Relaxed surfaces of Zn8Al8As7BiS8 (Cm)

Miller indices refer to the conventional cell with roughly a = 13.7 Å, b = 7.9 Å, c = 26.0 Å, beta = 100.1°. A slab's termination, or an adsorbate's site, needn't be the most stable one. Unless it was free, the lattice is the bulk crystal's, which may come from another functional.

A (001) slab (16 Al, 14 As, 2 Bi, 16 S and 16 Zn atoms), relaxed in r2SCAN with the first 40 atoms held:
64
Lattice="7.9343 0 0 3.9671 6.8709 0 0 0 40.0448" pbc="T T F"
Zn 3.967 -0.001 13.614
Zn 1.986 3.431 13.617
Zn 5.948 3.431 13.617
Zn 3.967 6.867 13.656
S 1.991 1.142 14.429
S 5.943 1.142 14.429
S 3.967 4.573 14.439
S 7.934 4.582 14.419
Al 1.99 1.14 16.735
Al 5.944 1.14 16.735
Al 3.967 4.576 16.749
Al 7.934 4.583 16.729
As 3.967 2.286 17.545
As 7.934 2.288 17.498
As 5.952 5.723 17.544
As 9.916 5.723 17.544
Zn 7.934 2.286 19.904
Zn 3.967 2.282 19.965
Zn 5.954 5.726 19.968
Zn 9.914 5.726 19.968
S 5.97 3.417 20.74
S 9.899 3.417 20.74
S 3.967 0.001 20.785
S 7.934 0.024 20.751
Al 6.042 3.372 23.043
Al 9.827 3.372 23.043
Al 3.967 0.002 23.095
Al 7.934 0.11 23.058
As 1.99 1.14 23.933
As 5.944 1.14 23.933
As 7.934 4.582 23.885
Bi 3.967 4.576 24.033
Zn 7.934 4.567 26.305
Zn 1.981 1.15 26.373
Zn 5.954 1.15 26.373
Zn 3.967 4.577 26.636
S 7.934 2.313 27.168
S 6.009 5.726 27.223
S 9.86 5.726 27.223
S 3.967 2.252 27.27
Zn 1.984 1.263 8.002
S 4.023 2.255 8.044
Zn 3.862 4.517 8
Zn 8.038 4.518 8.004
S 7.879 2.255 8.054
S 5.949 5.723 8.07
S 9.918 5.788 8.052
Al 3.977 2.282 10.368
Al 7.927 2.278 10.379
Al 5.945 5.726 10.443
Al 9.922 5.734 10.377
As 3.972 0 11.186
As 7.929 0 11.213
As 1.986 3.432 11.186
As 5.95 3.427 11.189
Al 7.934 2.205 29.36
Al 6.163 5.74 29.583
Al 9.706 5.74 29.583
Al 3.967 2.186 29.673
As 6.018 3.425 30.365
As 9.85 3.425 30.365
As 3.967 0.028 30.723
Bi 3.967 6.801 30.936
Zn 7.935 2.655 31.782
